Relaxed surfaces of InAlO3 (P63/mmc)

Miller indices refer to the conventional cell with roughly a = 3.3 Å, c = 12.0 Å. A slab's termination, or an adsorbate's site, needn't be the most stable one. Unless it was free, the lattice is the bulk crystal's, which may come from another functional.

A (10-10) slab (8 Al, 8 In and 24 O atoms), relaxed in r2SCAN+rVV10:
40
Lattice="3.2437 0 0 0 11.8502 0 0 0 24.6403" pbc="T T F"
O 0 7.172 7.077
O 0 10.603 7.077
Al 0 8.888 7.538
In 1.622 6.109 8.049
In 1.622 11.666 8.049
O 1.622 2.963 8.248
O 1.622 8.888 8.35
O 0 0.934 8.871
Al 0 2.963 8.894
O 0 4.991 8.871
O 1.622 7.031 10.05
O 1.622 10.744 10.05
Al 1.622 8.888 10.209
O 0 2.963 10.798
In 0 0.035 10.893
In 0 5.89 10.893
O 0 8.888 11.062
Al 1.622 2.963 11.7
O 1.622 1.086 11.812
O 1.622 4.839 11.812
O 0 7.011 12.828
O 0 10.764 12.828
Al 0 8.888 12.941
O 1.622 2.963 13.578
In 1.622 5.96 13.747
In 1.622 11.815 13.747
O 1.622 8.888 13.842
Al 0 2.963 14.431
O 0 1.106 14.591
O 0 4.819 14.591
Al 1.622 8.888 15.746
O 1.622 6.859 15.77
O 1.622 10.916 15.77
O 0 2.963 16.29
O 0 8.888 16.392
In 0 0.184 16.591
In 0 5.741 16.591
Al 1.622 2.963 17.102
O 1.622 1.247 17.563
O 1.622 4.678 17.563

A (21-30) slab (20 Al, 20 In and 60 O atoms), relaxed in r2SCAN+rVV10:
100
Lattice="8.5821 0 0 0 11.8502 0 0 0 24.6037" pbc="T T F"
O 0.739 7.089 7.077
O 0.739 10.686 7.077
Al 0.916 8.888 7.47
In 2.437 0.003 7.581
O 2.26 2.963 7.631
In 2.437 5.922 7.581
O 4.178 1.144 7.722
O 4.178 4.781 7.722
O 2.622 8.888 7.694
Al 3.937 2.963 8.019
O 6.199 7.163 8.147
O 6.199 10.612 8.147
In 7.978 6.127 8.549
In 7.978 11.649 8.549
O 7.917 2.963 8.62
Al 6.306 8.888 8.553
O 8.153 8.888 8.724
O 1.113 0.984 8.905
Al 1.048 2.963 8.885
O 1.113 4.941 8.905
O 3.124 6.976 9.319
O 3.124 10.799 9.319
Al 3.181 8.888 9.362
In 4.944 0.012 9.493
In 4.944 5.913 9.493
O 4.86 2.963 9.599
O 4.971 8.888 9.772
O 6.74 1.01 9.899
Al 6.72 2.963 9.874
O 6.74 4.915 9.899
O 0.043 7.035 10.427
O 0.043 10.74 10.427
Al 0.123 8.888 10.506
In 1.857 0.029 10.726
O 1.784 2.963 10.658
In 1.857 5.896 10.726
O 1.95 8.888 10.774
O 3.692 1.092 11.01
Al 3.634 2.963 11.02
O 3.692 4.833 11.01
O 5.523 7.011 11.415
O 5.523 10.764 11.415
Al 5.557 8.888 11.526
O 7.286 2.963 11.669
In 7.332 0 11.78
In 7.332 5.925 11.78
O 7.397 8.888 11.83
Al 0.539 2.963 12.049
O 0.581 1.087 12.106
O 0.581 4.838 12.106
O 2.484 7.012 12.498
O 2.484 10.763 12.498
Al 2.526 8.888 12.554
In 4.315 0 12.824
O 4.251 2.963 12.774
In 4.315 5.925 12.824
O 4.361 8.888 12.935
Al 6.09 2.963 13.078
O 6.124 1.086 13.189
O 6.124 4.839 13.189
O 7.955 7.017 13.593
Al 8.013 8.888 13.584
O 7.955 10.758 13.593
O 1.115 2.963 13.83
In 1.208 5.954 13.878
O 1.281 8.888 13.946
In 1.208 11.821 13.878
Al 2.942 2.963 14.097
O 3.022 1.11 14.177
O 3.022 4.815 14.177
O 4.907 6.935 14.705
Al 4.927 8.888 14.73
O 4.907 10.841 14.705
O 6.676 2.963 14.832
O 6.787 8.888 15.004
In 6.703 5.937 15.11
In 6.703 11.838 15.11
Al 8.467 2.963 15.242
O 8.523 1.051 15.284
O 8.523 4.874 15.284
O 1.952 6.909 15.698
Al 2.017 8.888 15.719
O 1.952 10.866 15.698
O 3.494 2.963 15.88
O 3.73 8.888 15.984
In 3.67 0.202 16.055
Al 5.341 2.963 16.051
In 3.67 5.723 16.055
O 5.449 1.238 16.457
O 5.449 4.687 16.457
Al 7.71 8.888 16.585
O 0.443 2.963 16.91
O 7.469 7.069 16.881
O 7.469 10.706 16.881
In 0.628 5.928 17.023
O 0.805 8.888 16.973
In 0.628 11.847 17.023
Al 2.149 2.963 17.134
O 2.326 1.164 17.527
O 2.326 4.761 17.527

A (10-12) slab (10 Al, 10 In and 30 O atoms), relaxed in r2SCAN+rVV10:
50
Lattice="3.2437 0 0 0 13.1146 0 0 0 27.1173" pbc="T T F"
O 0 9.082 7.056
O 0 12.989 7.638
O 1.622 4.566 8.066
In 1.622 9.483 8.127
Al 1.622 0.086 8.209
In 0 3.284 8.568
O 1.622 1.855 8.76
Al 1.622 5.925 9.211
O 1.622 7.639 9.557
O 0 10.096 9.688
O 1.622 12.241 9.771
O 0 5.506 9.933
Al 0 11.76 10.486
O 0 3.133 10.741
In 0 8.373 10.894
In 1.622 1.734 11.035
O 0 0.384 11.38
Al 0 4.789 11.641
O 0 6.542 12.25
O 1.622 8.872 12.233
O 0 10.989 12.21
O 1.622 4.426 12.432
Al 1.622 10.6 13.01
O 1.622 1.931 13.218
In 0 0.54 13.559
In 1.622 7.097 13.559
O 1.622 12.264 13.899
Al 1.622 3.595 14.108
O 1.622 9.769 14.685
O 0 3.206 14.908
O 1.622 5.323 14.884
O 0 7.653 14.867
Al 0 9.405 15.476
O 0 0.696 15.738
In 1.622 12.461 16.082
In 0 5.821 16.223
O 0 11.062 16.376
Al 0 2.435 16.632
O 0 8.688 17.185
O 1.622 1.954 17.347
O 0 4.098 17.429
O 1.622 6.556 17.56
Al 1.622 8.269 17.906
O 1.622 12.34 18.357
In 0 10.911 18.549
Al 1.622 0.994 18.908
In 1.622 4.711 18.991
O 1.622 9.628 19.052
O 0 1.205 19.479
O 0 5.113 20.061

A (10-10) slab (12 Al, 12 In and 36 O atoms), relaxed in r2SCAN+rVV10 with the first 20 atoms held:
60
Lattice="3.2437 0 0 0 11.8502 0 0 0 30.2586" pbc="T T F"
O 0 7.013 12.788
Al 0 8.888 12.788
O 0 10.763 12.788
In 1.622 0 13.725
O 1.622 2.963 13.725
In 1.622 5.925 13.725
O 1.622 8.888 13.725
O 0 1.087 14.661
Al 0 2.963 14.661
O 0 4.838 14.661
O 1.622 7.013 15.597
Al 1.622 8.888 15.597
O 1.622 10.763 15.597
In 0 0 16.534
O 0 2.963 16.534
In 0 5.925 16.534
O 0 8.888 16.534
O 1.622 1.087 17.47
Al 1.622 2.963 17.47
O 1.622 4.838 17.47
O 0 7.161 7.062
O 0 10.615 7.062
Al 0 8.888 7.492
In 1.622 6.096 8.043
In 1.622 11.679 8.043
O 1.622 2.963 8.308
O 1.622 8.888 8.299
O 0 0.938 8.879
O 0 4.987 8.879
Al 0 2.963 8.957
O 1.622 7.025 10.028
O 1.622 10.751 10.028
Al 1.622 8.888 10.136
In 0 0.047 10.889
O 0 2.963 10.867
In 0 5.878 10.889
O 0 8.888 10.965
O 1.622 1.095 11.837
Al 1.622 2.963 11.808
O 1.622 4.83 11.837
O 0 7.02 18.422
O 0 10.755 18.422
Al 0 8.888 18.45
O 1.622 2.963 19.294
In 1.622 5.972 19.37
O 1.622 8.888 19.391
In 1.622 11.803 19.37
Al 0 2.963 20.123
O 0 1.1 20.231
O 0 4.826 20.231
Al 1.622 8.888 21.302
O 1.622 6.863 21.379
O 1.622 10.912 21.379
O 0 2.963 21.959
O 0 8.888 21.951
In 0 0.171 22.215
In 0 5.754 22.215
Al 1.622 2.963 22.767
O 1.622 1.236 23.197
O 1.622 4.689 23.197
